Relaxed structures from a DFT study of an O vacancy in amorphous In-Ga-Zn oxide (In:Ga:Zn = 1:3:2)

They can include metastable forms and reference structures, such as a clean host or a free molecule. Learned potentials proposed many of the starting structures, and made any amorphous part.

A periodic cell (Ga36In12O95Zn24, charge +2), relaxed in HSE06:
167
Lattice="12.8426 0 0 0 12.8426 0 0 0 12.8426" pbc="T T T"
O 8.324 11.712 0.002
In 2.202 3.103 0.129
O 7.091 1.316 0.341
Ga 5.976 2.804 0.309
O 4.011 8.532 0.28
Ga 10.101 12.093 0.324
Zn 12.042 3.145 0.356
In 3.515 6.41 0.449
Zn 10.156 7.75 0.403
O 6.337 9.824 0.433
Zn 0.133 6.021 0.511
In 8.871 2.538 0.575
O 7.306 4.024 0.71
O 0.768 12.073 0.812
O 10.421 3.818 0.946
O 1.658 6.982 1.148
O 2.215 1.314 1.248
O 4.44 2.963 1.248
O 0.672 4.177 1.247
Ga 7.097 12.53 1.244
In 7.364 6.052 1.316
O 11.3 6.512 1.337
O 9.743 9.386 1.327
In 4.417 10.434 1.257
Zn 1.064 8.685 1.598
Zn 7.804 9.475 1.712
O 5.308 12.441 1.857
Zn 4.088 1.155 1.965
O 10.746 11.969 2.015
Ga 10.507 5.134 2.255
O 4.157 5.689 2.288
O 6.979 7.774 2.323
O 2.556 10.188 2.428
O 8.958 1.52 2.508
Ga 10.87 10.123 2.525
Ga 1.069 11.3 2.459
O 12.687 9.892 2.558
O 7.726 11.44 2.617
Zn 0.917 1.578 2.674
O 8.792 5.477 2.78
O 11.885 1.878 2.914
Zn 5.17 4.071 2.862
Ga 10.559 0.686 3.024
Zn 0.6 4.929 3.064
O 5.141 9.752 3.235
O 6.299 2.484 3.361
Zn 5.977 11.448 3.651
O 1.214 12.666 3.656
O 3.521 1.691 3.827
O 11.535 4.778 3.786
Ga 3.267 6.163 3.792
Ga 8.056 2.233 3.946
O 1.467 6.476 3.882
Zn 5.946 7.874 3.885
O 1.112 3.237 3.964
O 10.105 9.997 4.179
O 6.303 5.3 4.254
Zn 8.836 11.506 4.314
In 3.457 9.679 4.408
Ga 8.148 5.229 4.522
Zn 12.034 2.978 4.55
O 10.129 0.083 4.667
Ga 2.64 0.202 4.745
O 3.697 4.54 4.663
O 4.03 7.573 4.724
O 4.414 12.304 4.686
Ga 2.688 3.028 4.843
In 5.459 1.297 4.889
O 8.869 3.564 4.901
O 11.853 7.63 5.035
Ga 0.832 7.683 5.145
O 1.569 9.395 5.205
O 7.156 11.434 5.299
Zn 11.049 5.893 5.371
O 7.513 1.348 5.516
O 6.982 8.343 5.532
Ga 10.897 9.112 5.543
O 9.146 6.35 5.613
Ga 5.386 4.62 5.77
O 2.15 1.653 6.012
O 2.408 11.781 6.116
O 4.897 2.841 6.195
Ga 6.488 9.957 6.187
O 4.645 10.055 6.204
Zn 10.948 0.115 6.375
O 11.98 2.225 6.442
Ga 0.903 10.766 6.457
Ga 8.368 7.697 6.573
O 12.117 9.938 6.588
O 1.55 6.974 6.692
Zn 3.529 7.262 6.675
Zn 8.136 3.05 6.788
O 6.997 4.64 6.799
O 12.114 5.072 6.829
Ga 4.161 11.743 6.813
O 9.665 8.946 6.921
O 5.36 0.292 7.014
O 12.759 12.466 7.034
Ga 0.717 1.334 7.093
O 4.559 5.656 7.085
In 7.535 12.737 7.122
O 9.508 12.307 7.446
Ga 11.409 3.575 7.668
Ga 5.301 1.985 7.813
Ga 0.535 5.978 7.848
O 7.19 10.56 7.785
O 9.602 3.541 8.014
Zn 9.676 10.547 8.109
O 7.111 1.885 8.224
O 7.524 7.549 8.232
O 3.794 8.27 8.302
Zn 12.45 9.02 8.311
O 1.225 10.241 8.301
In 6.424 5.809 8.359
Zn 3.6 4.678 8.518
O 3.789 11.467 8.595
Ga 2.951 9.852 8.768
O 1.037 1.253 8.89
O 4.122 2.853 8.905
O 12.419 7.209 8.88
O 1.804 5.207 8.98
In 0.032 12.13 9.245
O 12.146 3.652 9.301
O 11.454 10.421 9.305
In 7 9.264 9.37
Ga 9.179 4.105 9.709
O 4.799 5.793 9.711
O 11.508 0.834 9.941
O 7.535 5.07 10.024
Ga 4.206 7.602 9.983
Ga 12.829 2.203 10.126
O 5.357 0.669 10.209
Zn 7.143 1.593 10.206
O 8.878 10.055 10.191
O 8.491 0.133 10.25
O 10.095 5.609 10.251
Ga 11.608 6.605 10.43
O 3.526 9.68 10.498
Ga 4.272 2.084 10.575
O 5.907 8.053 10.646
O 6.337 10.833 10.582
In 4.468 11.65 10.62
Ga 9.946 1.116 10.774
Ga 1.786 5.66 10.771
Ga 10.602 9.757 10.807
O 8.941 2.699 10.882
Zn 8.555 6.428 11.039
O 2.764 7.199 11.051
Ga 7.923 11.471 11.072
O 1.046 12.019 11.072
Zn 5.817 5.06 11.23
O 10.85 8.053 11.333
O 5.635 3.119 11.359
O 0.093 5.849 11.418
O 2.881 1.591 11.583
O 0.355 2.478 11.892
Zn 2.448 8.983 11.907
O 2.872 4.769 11.996
O 11.139 11.035 12.052
Ga 0.149 10.991 12.313
Ga 2.131 0.09 12.517
Ga 5.812 8.256 12.514
O 3.575 11.734 12.534
O 10.215 1.017 12.632
O 0.733 9.32 12.566
O 5.644 6.338 12.737
O 8.333 7.19 12.68

A periodic cell (Ga36In12O95Zn24, charge +2), relaxed in r2SCAN:
167
Lattice="12.8426 0 0 0 12.8426 0 0 0 12.8426" pbc="T T T"
Ga 10.122 11.988 0.166
Ga 5.836 2.782 0.345
In 2.196 2.986 0.319
Zn 12.827 7.264 0.299
Zn 9.903 7.875 0.332
O 6.208 9.675 0.333
In 8.83 2.626 0.38
Zn 12.055 3.087 0.621
In 3.442 6.504 0.631
O 7.143 4.029 0.739
O 0.69 11.945 0.711
O 10.373 3.913 0.794
O 3.235 8.633 0.89
O 11.175 6.754 1.182
O 9.712 9.513 1.246
In 4.394 10.39 1.27
Ga 7.361 12.781 1.297
O 2.269 1.097 1.416
O 4.544 2.713 1.617
In 6.929 5.996 1.553
O 1.397 6.742 1.586
Zn 7.75 9.543 1.712
O 5.53 12.415 1.741
O 0.802 3.566 1.753
O 10.856 11.946 1.845
O 8.718 1.204 1.992
Ga 10.453 5.3 2.023
Zn 4.067 0.84 2.232
Zn 1.623 8.659 2.239
O 4.505 5.802 2.285
O 7.002 7.854 2.405
Ga 10.963 10.125 2.417
O 12.777 9.884 2.458
O 7.875 11.349 2.546
Ga 0.972 11.456 2.491
Zn 0.591 5.281 2.636
O 8.742 5.552 2.618
O 2.646 10.706 2.603
Ga 10.41 0.677 2.67
O 11.643 1.987 2.674
Zn 0.79 1.757 2.783
Zn 5.432 3.546 3.148
O 5.087 9.86 3.307
Zn 6.079 11.497 3.414
O 11.591 4.9 3.489
O 6.608 1.923 3.656
O 0.85 12.769 3.757
Ga 3.686 6.011 3.888
Zn 5.942 8.132 3.933
O 10.316 10.17 4.147
O 4.014 0.322 4.168
O 6.489 4.847 4.223
O 1.912 8.479 4.189
Ga 8.348 1.797 4.34
Zn 11.224 3.088 4.296
O 1.791 5.561 4.291
Zn 8.843 11.502 4.294
O 9.723 0.454 4.379
O 1.734 2.295 4.449
Ga 8.312 5.039 4.357
O 9.217 3.416 4.519
In 3.362 9.93 4.502
O 4.035 4.265 4.594
O 12.035 7.479 4.694
Ga 2.265 0.504 4.876
O 4.335 7.414 4.877
Ga 0.98 7.24 5.125
O 6.998 11.814 5.103
Ga 2.285 3.854 5.165
Zn 11.059 5.9 5.208
In 5.699 0.999 5.28
Ga 11.173 9.007 5.28
O 9.135 6.33 5.415
O 7.112 8.758 5.416
O 2.298 11.366 5.76
Ga 5.559 4.424 5.871
O 7.777 1.444 6.119
O 11.481 2.35 6.107
Ga 6.493 10.34 6.124
O 4.654 10.454 6.2
Ga 8.407 7.781 6.322
O 12.552 9.557 6.325
Zn 11.029 0.55 6.448
O 5.172 2.69 6.463
O 9.896 8.829 6.627
O 2.823 0.799 6.704
O 12.077 5.106 6.65
Zn 3.591 7.203 6.712
Ga 0.752 10.983 6.676
O 1.593 6.844 6.802
O 7.174 4.688 6.854
O 2.066 3.792 6.988
Ga 3.832 11.988 7.002
O 4.677 5.589 7.066
Zn 8.056 3.036 7.159
O 9.702 12.282 7.19
O 12.664 12.452 7.221
O 5.476 0.121 7.255
Ga 11.37 3.589 7.461
Zn 9.969 10.489 7.644
O 7.481 10.677 7.668
In 7.798 0.007 7.768
Ga 2.243 2.151 7.802
Ga 0.553 5.639 7.939
O 7.579 7.616 8.006
Ga 5.333 1.803 8.113
O 9.641 3.488 8.167
Zn 12.523 8.806 8.219
O 3.81 8.261 8.332
Zn 3.53 4.739 8.407
In 6.467 5.899 8.372
O 1.164 10.162 8.372
O 7.084 1.956 8.688
O 3.494 11.511 8.725
O 12.392 7.01 8.831
Ga 2.869 9.778 8.846
O 3.828 2.711 8.884
O 12.402 3.909 8.963
O 11.284 10.126 9.051
O 1.231 1.525 9.163
O 1.896 5.296 9.242
In 7.069 9.304 9.185
In 0.172 12.464 9.259
O 4.793 5.793 9.692
O 11.53 1.151 9.791
Ga 9.102 4.08 9.802
O 8.521 0.035 10.063
Ga 12.823 2.554 10.134
O 7.544 5.151 10.093
Ga 4.226 7.603 10.059
O 5.182 0.732 10.154
O 6.301 10.964 10.301
Ga 11.636 6.496 10.416
O 10.181 5.385 10.488
O 6.023 8.052 10.483
O 8.696 9.865 10.45
O 3.531 9.576 10.571
Ga 10.507 9.629 10.613
Ga 9.96 1.1 10.684
Zn 7.032 1.506 10.655
Ga 4.067 2.099 10.654
In 4.405 11.625 10.65
O 8.886 2.65 10.963
Ga 1.822 5.662 11.018
O 1.044 11.908 11.032
Zn 8.731 6.474 11.078
Ga 7.869 11.416 11.056
O 10.618 7.902 11.212
Zn 5.761 5.106 11.253
O 2.913 7.162 11.318
O 5.317 3.217 11.454
O 0.134 6.074 11.58
O 2.772 1.521 11.727
O 11.107 10.948 11.829
O 0.296 2.804 11.905
Zn 2.374 8.995 11.992
Ga 0.095 10.819 12.218
O 2.811 4.759 12.319
Ga 6.383 8.101 12.317
O 0.496 9.054 12.324
O 10.269 0.927 12.493
O 3.554 11.646 12.547
O 8.071 7.28 12.63
Ga 2.112 12.824 12.649
O 5.532 6.448 12.695
O 6.992 1.367 12.758
O 8.295 11.764 12.784

A periodic cell (Ga36In12O95Zn24, charge +2), relaxed in HSE06:
167
Lattice="12.8426 0 0 0 12.8426 0 0 0 12.8426" pbc="T T T"
Ga 10.132 12.02 0.151
Ga 5.825 2.785 0.338
In 2.105 2.996 0.267
Zn 12.83 7.267 0.301
Zn 9.904 7.861 0.334
O 6.197 9.654 0.348
In 8.801 2.641 0.356
In 3.448 6.513 0.636
Zn 12.001 3.061 0.652
O 7.133 4.048 0.681
O 0.702 11.959 0.684
O 10.334 3.912 0.808
O 3.232 8.631 0.868
O 11.173 6.738 1.184
O 9.706 9.505 1.22
In 4.386 10.376 1.25
Ga 7.352 12.768 1.262
O 2.283 1.132 1.386
In 6.919 5.995 1.546
O 1.393 6.761 1.6
O 4.625 2.689 1.676
O 0.767 3.559 1.746
Zn 7.753 9.517 1.709
O 5.52 12.413 1.711
O 10.842 11.962 1.836
O 8.706 1.178 1.884
Ga 10.427 5.299 2.029
Zn 4.07 0.851 2.237
O 4.519 5.808 2.264
Zn 1.626 8.672 2.255
O 6.995 7.834 2.418
O 12.755 9.904 2.436
Ga 10.942 10.14 2.385
O 7.85 11.336 2.514
Ga 0.949 11.467 2.465
Ga 10.354 0.693 2.649
Zn 0.582 5.281 2.626
O 8.713 5.52 2.626
O 2.618 10.699 2.57
O 11.607 1.986 2.68
Zn 0.774 1.768 2.779
Zn 5.505 3.469 3.204
O 5.04 9.863 3.297
Zn 6.065 11.482 3.371
O 11.569 4.926 3.496
O 6.667 1.877 3.739
O 0.855 12.793 3.709
Ga 3.733 5.952 3.878
Zn 5.911 8.142 3.93
O 10.249 10.119 4.086
O 4.001 0.342 4.175
O 1.883 8.532 4.233
O 9.664 0.437 4.34
Zn 11.212 3.093 4.303
O 6.49 4.814 4.263
O 1.811 5.552 4.271
Zn 8.805 11.484 4.256
Ga 8.309 5.035 4.378
Ga 8.367 1.789 4.479
O 1.704 2.307 4.455
In 3.321 9.991 4.48
O 9.215 3.418 4.573
O 4.04 4.23 4.61
O 12.09 7.527 4.811
Ga 2.247 0.522 4.864
O 4.322 7.365 4.862
Ga 1.046 7.195 5.122
O 6.944 11.806 5.075
Ga 2.287 3.852 5.165
Zn 11.047 5.948 5.214
In 5.704 0.941 5.303
Ga 11.118 9.015 5.256
O 9.109 6.356 5.406
O 7.045 8.777 5.437
O 2.24 11.429 5.713
Ga 5.569 4.389 5.902
O 11.473 2.348 6.133
Ga 6.41 10.362 6.123
O 7.808 1.387 6.223
O 4.567 10.47 6.186
Ga 8.37 7.815 6.313
O 12.188 9.901 6.429
O 5.211 2.652 6.467
Zn 11.102 0.569 6.59
O 12.074 5.101 6.618
O 9.848 8.84 6.605
O 2.778 0.825 6.707
Zn 3.63 7.171 6.706
Ga 0.758 10.995 6.699
O 1.625 6.8 6.804
O 7.178 4.658 6.891
O 2.046 3.811 6.981
Ga 3.771 12.015 6.999
O 4.696 5.552 7.084
O 5.413 0.101 7.249
Zn 8.022 3.003 7.252
O 9.786 12.253 7.256
O 12.767 12.491 7.348
Ga 11.337 3.624 7.447
Zn 10.399 10.501 7.555
O 7.316 10.729 7.68
Ga 2.247 2.186 7.802
In 7.867 12.785 7.814
Ga 0.568 5.589 7.928
O 7.563 7.621 8.001
Ga 5.329 1.759 8.116
O 1.335 9.851 8.072
O 9.64 3.491 8.198
O 3.977 8.223 8.312
Zn 12.599 8.745 8.25
Zn 3.562 4.738 8.45
In 6.487 5.901 8.372
O 7.064 1.894 8.724
O 3.426 11.502 8.715
O 12.389 6.956 8.808
Ga 2.981 9.712 8.757
O 3.84 2.698 8.877
O 12.389 3.977 8.932
O 11.456 10.084 9.146
O 1.234 1.646 9.198
In 7.095 9.314 9.167
O 1.909 5.263 9.258
In 0.2 12.627 9.348
O 4.84 5.782 9.704
O 11.52 1.247 9.781
Ga 9.113 4.094 9.83
O 8.542 0.03 10.06
Ga 12.8 2.664 10.131
O 7.569 5.171 10.094
Ga 4.292 7.589 10.064
O 5.136 0.706 10.162
O 6.309 10.945 10.337
Ga 11.641 6.487 10.405
O 8.731 9.882 10.402
O 10.204 5.369 10.525
O 6.072 8.062 10.488
O 3.547 9.552 10.519
Ga 10.531 9.626 10.62
In 4.402 11.592 10.618
Ga 9.953 1.125 10.677
Zn 7.005 1.462 10.667
Ga 4.044 2.086 10.652
O 8.882 2.657 10.968
Ga 1.838 5.685 11.017
Ga 7.891 11.401 11.044
O 1.056 11.895 11.014
Zn 8.755 6.506 11.061
O 10.597 7.886 11.191
Zn 5.804 5.092 11.266
O 2.956 7.156 11.3
O 5.253 3.222 11.472
O 0.154 6.118 11.56
O 2.721 1.532 11.703
O 11.113 10.945 11.845
O 0.24 2.865 11.903
Zn 2.387 8.982 11.955
Ga 0.101 10.822 12.204
Ga 6.396 8.094 12.32
O 0.513 9.065 12.311
O 2.766 4.78 12.357
O 10.31 0.94 12.463
O 3.556 11.627 12.515
O 8.074 7.268 12.637
O 6.966 1.371 12.721
O 5.533 6.454 12.692
Ga 2.145 12.827 12.66
O 8.312 11.781 12.756

A periodic cell (Ga36In12O95Zn24, charge +2), relaxed in r2SCAN:
167
Lattice="12.8426 0 0 0 12.8426 0 0 0 12.8426" pbc="T T T"
O 8.416 11.761 0.062
Zn 0.024 7.29 0.237
Ga 10.233 12.052 0.195
Ga 5.94 2.755 0.322
Zn 12.17 3.406 0.335
Zn 9.951 7.824 0.336
O 6.39 9.858 0.306
In 8.926 2.593 0.396
In 2.35 2.977 0.352
O 4.062 8.517 0.431
In 3.494 6.433 0.604
O 7.265 3.979 0.748
O 0.734 11.953 0.714
O 10.446 3.944 0.792
O 11.284 6.746 1.223
O 9.727 9.419 1.338
In 4.527 10.458 1.289
O 2.305 1.095 1.418
In 7.213 6.029 1.369
Ga 7.413 12.765 1.363
O 4.521 2.766 1.48
O 0.829 3.628 1.648
O 1.499 6.842 1.562
Zn 7.798 9.571 1.683
O 5.57 12.428 1.821
O 10.879 11.942 1.903
O 8.755 1.249 2.13
Ga 10.54 5.3 2.065
Zn 4.139 0.906 2.202
O 6.863 7.858 2.25
O 4.305 5.65 2.334
Zn 1.338 8.599 2.399
O 12.721 9.906 2.529
Ga 10.915 10.127 2.488
O 2.594 10.351 2.453
Ga 1.032 11.387 2.456
Zn 0.636 5.292 2.614
O 7.893 11.373 2.646
Zn 0.783 1.767 2.703
O 8.835 5.628 2.653
Ga 10.487 0.656 2.776
O 11.694 1.965 2.807
Zn 5.294 3.822 2.997
O 5.123 9.891 3.334
O 6.481 2.063 3.513
O 11.646 4.885 3.524
Zn 6.123 11.523 3.548
O 0.92 12.71 3.694
Ga 3.556 6.048 3.925
Zn 5.963 8.069 3.877
O 4.003 0.31 4.113
Ga 8.28 1.832 4.112
O 6.457 4.931 4.223
O 10.319 10.165 4.232
Zn 11.212 3.083 4.339
Ga 8.284 5.044 4.35
O 1.704 5.55 4.325
O 1.809 8.421 4.284
O 9.733 0.455 4.448
O 1.745 2.294 4.374
O 9.185 3.419 4.44
Zn 8.884 11.496 4.405
In 3.376 9.761 4.489
O 3.986 4.308 4.633
O 11.958 7.454 4.718
Ga 2.257 0.507 4.816
O 4.261 7.484 4.837
In 5.564 1.23 5.178
Ga 2.243 3.835 5.165
Zn 11.027 5.849 5.226
Ga 0.871 7.204 5.232
O 7.092 11.654 5.262
Ga 11.129 8.976 5.36
O 9.123 6.268 5.476
O 7.068 8.558 5.451
O 2.309 11.262 5.712
O 7.659 1.488 5.896
Ga 5.537 4.454 5.853
O 11.448 2.324 6.131
Ga 6.476 10.137 6.169
O 4.65 10.344 6.186
Zn 10.969 0.497 6.364
Ga 8.4 7.693 6.418
O 12.579 9.459 6.354
O 5.092 2.746 6.517
O 2.789 0.74 6.632
Ga 0.738 10.945 6.619
O 12.062 5.094 6.675
Zn 3.555 7.206 6.718
O 9.858 8.792 6.705
O 7.145 4.633 6.855
O 1.572 6.79 6.856
Ga 3.827 11.919 6.905
O 2.057 3.734 6.982
O 5.42 0.129 7.09
Zn 8.056 2.966 7.099
O 4.658 5.62 7.05
O 9.624 12.221 7.121
O 12.605 12.392 7.153
In 7.649 12.723 7.358
Ga 11.34 3.566 7.464
O 7.434 10.532 7.726
Zn 9.854 10.463 7.737
Ga 2.271 2.087 7.767
Ga 0.51 5.61 7.99
Ga 5.344 1.732 8.113
O 9.601 3.505 8.134
O 7.569 7.567 8.113
O 3.752 8.262 8.326
Zn 12.5 8.821 8.268
Zn 3.502 4.698 8.361
In 6.439 5.845 8.366
O 1.134 10.229 8.387
O 7.146 1.77 8.55
O 3.547 11.507 8.662
Ga 2.848 9.806 8.83
O 3.832 2.667 8.874
O 12.396 7.016 8.881
O 12.352 3.885 8.975
O 1.236 1.442 9.096
O 11.263 10.162 9.081
O 1.87 5.21 9.243
In 0.164 12.377 9.211
In 7.051 9.248 9.341
O 4.754 5.769 9.671
O 11.575 1.091 9.819
Ga 9.11 4.08 9.789
Ga 4.173 7.574 10.034
O 5.223 0.719 10.079
Ga 0.03 2.499 10.066
O 7.487 5.059 10.076
O 8.593 12.817 10.254
O 10.075 5.507 10.441
O 6.34 10.966 10.385
Ga 11.607 6.51 10.458
O 3.515 9.617 10.534
O 8.725 9.815 10.542
Zn 7.136 1.367 10.552
Ga 4.117 2.079 10.642
O 5.905 8.052 10.625
In 4.426 11.615 10.62
Ga 10.008 1.076 10.718
Ga 10.54 9.649 10.674
O 8.947 2.644 10.95
Ga 1.795 5.601 11.011
O 1.081 11.892 11.016
Zn 8.513 6.408 11.1
Zn 5.698 5.072 11.23
Ga 7.899 11.356 11.205
O 2.838 7.143 11.268
O 5.385 3.168 11.434
O 10.877 7.995 11.355
O 0.102 5.978 11.609
O 2.834 1.496 11.725
O 0.449 2.877 11.786
O 11.186 10.945 11.894
Zn 2.551 8.996 12.064
Ga 0.181 10.801 12.224
O 2.864 4.743 12.277
O 10.354 0.989 12.55
Ga 5.938 8.197 12.531
O 0.72 9.091 12.528
O 3.604 11.646 12.553
Ga 2.153 12.82 12.636
O 5.595 6.306 12.737
O 8.118 7.275 12.663
O 7.074 1.317 12.808

A periodic cell (Ga36In12O95Zn24, charge +2), relaxed in HSE06:
167
Lattice="12.8426 0 0 0 12.8426 0 0 0 12.8426" pbc="T T T"
O 8.413 11.76 0.052
Zn 0.042 7.283 0.239
Ga 10.226 12.056 0.191
Ga 5.939 2.763 0.318
In 2.318 2.978 0.329
O 6.364 9.831 0.33
In 8.909 2.594 0.395
Zn 12.153 3.368 0.363
Zn 9.982 7.811 0.357
O 4.034 8.515 0.428
In 3.492 6.43 0.614
O 7.26 3.991 0.735
O 0.754 11.954 0.699
O 10.431 3.923 0.808
O 11.307 6.713 1.23
In 7.238 6.045 1.346
O 9.736 9.409 1.345
In 4.516 10.459 1.286
O 2.314 1.111 1.398
Ga 7.409 12.76 1.353
O 4.54 2.765 1.487
O 1.506 6.854 1.574
O 0.824 3.619 1.65
Zn 7.799 9.543 1.679
O 5.568 12.422 1.81
O 10.869 11.949 1.895
O 8.744 1.244 2.105
Ga 10.532 5.284 2.071
Zn 4.148 0.917 2.202
O 4.292 5.646 2.333
O 6.879 7.836 2.274
Zn 1.338 8.609 2.419
Ga 1.034 11.395 2.442
O 12.721 9.922 2.51
Ga 10.916 10.139 2.481
O 2.591 10.359 2.451
Zn 0.628 5.288 2.615
O 7.887 11.363 2.629
Zn 0.785 1.767 2.711
O 8.829 5.614 2.652
Ga 10.462 0.661 2.762
O 11.686 1.951 2.814
Zn 5.295 3.824 3
O 5.097 9.888 3.328
O 6.487 2.04 3.527
O 11.632 4.882 3.534
Zn 6.125 11.505 3.529
O 0.939 12.718 3.674
Ga 3.559 6.032 3.926
Zn 5.946 8.072 3.877
O 4.002 0.334 4.119
Ga 8.272 1.825 4.129
O 6.457 4.91 4.244
O 10.323 10.162 4.219
Zn 11.196 3.07 4.34
Ga 8.281 5.042 4.347
O 1.707 5.549 4.324
O 1.794 8.449 4.31
O 9.701 0.456 4.426
O 1.735 2.297 4.389
O 9.172 3.413 4.44
Zn 8.874 11.487 4.384
In 3.357 9.784 4.481
O 3.985 4.303 4.64
O 11.968 7.46 4.75
Ga 2.258 0.513 4.815
O 4.241 7.474 4.827
In 5.557 1.241 5.181
Ga 2.248 3.834 5.169
Zn 11.017 5.861 5.234
Ga 0.885 7.192 5.23
O 7.082 11.635 5.251
Ga 11.124 8.982 5.357
O 9.104 6.274 5.477
O 7.039 8.559 5.464
O 2.289 11.283 5.704
O 7.65 1.477 5.908
Ga 5.543 4.45 5.866
O 11.428 2.324 6.146
Ga 6.438 10.136 6.166
O 4.616 10.352 6.164
Zn 10.968 0.5 6.405
Ga 8.385 7.708 6.415
O 12.529 9.51 6.375
O 5.098 2.744 6.521
O 2.775 0.742 6.636
Ga 0.74 10.953 6.64
O 12.055 5.096 6.681
Zn 3.564 7.2 6.714
O 9.835 8.813 6.685
O 7.14 4.616 6.883
O 1.576 6.779 6.852
Ga 3.815 11.927 6.898
O 2.071 3.73 6.981
O 5.406 0.131 7.07
Zn 8.05 2.948 7.125
O 4.67 5.618 7.056
O 9.61 12.208 7.12
O 12.605 12.388 7.2
In 7.632 12.695 7.321
Ga 11.335 3.574 7.468
Zn 9.948 10.473 7.735
O 7.34 10.551 7.733
Ga 2.282 2.091 7.77
Ga 0.513 5.606 7.992
Ga 5.348 1.718 8.107
O 9.604 3.497 8.149
O 7.558 7.578 8.112
O 3.774 8.259 8.322
Zn 12.535 8.818 8.274
Zn 3.513 4.692 8.364
In 6.456 5.848 8.365
O 1.173 10.201 8.363
O 7.141 1.728 8.547
O 3.568 11.505 8.656
Ga 2.879 9.805 8.818
O 3.845 2.649 8.873
O 12.409 7.012 8.878
O 12.364 3.889 8.964
O 1.237 1.469 9.098
O 11.291 10.139 9.104
O 1.879 5.205 9.243
In 0.182 12.423 9.23
In 7.051 9.26 9.34
O 4.782 5.768 9.664
O 11.583 1.111 9.835
Ga 9.121 4.085 9.796
Ga 4.188 7.563 10.016
O 5.223 0.71 10.095
Ga 0.033 2.521 10.069
O 7.508 5.077 10.075
O 8.616 12.824 10.269
O 10.104 5.499 10.427
O 6.349 10.957 10.417
Zn 7.142 1.347 10.548
Ga 11.62 6.516 10.452
O 3.522 9.626 10.525
O 8.736 9.825 10.511
Ga 4.125 2.072 10.644
O 5.902 8.068 10.62
In 4.441 11.606 10.615
Ga 10.016 1.092 10.729
Ga 10.545 9.644 10.683
O 8.953 2.652 10.954
Ga 1.807 5.613 11.005
O 1.074 11.894 11.005
Zn 8.557 6.417 11.091
Zn 5.724 5.079 11.23
Ga 7.921 11.359 11.19
O 2.862 7.139 11.25
O 10.864 7.986 11.346
O 5.362 3.182 11.443
O 0.121 6.005 11.593
O 2.822 1.507 11.71
O 0.433 2.888 11.79
O 11.184 10.944 11.901
Zn 2.54 8.984 12.032
Ga 0.181 10.808 12.217
O 2.837 4.758 12.301
Ga 5.873 8.209 12.518
O 0.714 9.098 12.507
O 3.616 11.652 12.542
O 10.352 0.991 12.553
Ga 2.172 12.826 12.634
O 5.596 6.325 12.739
O 8.171 7.239 12.676
O 7.07 1.325 12.801
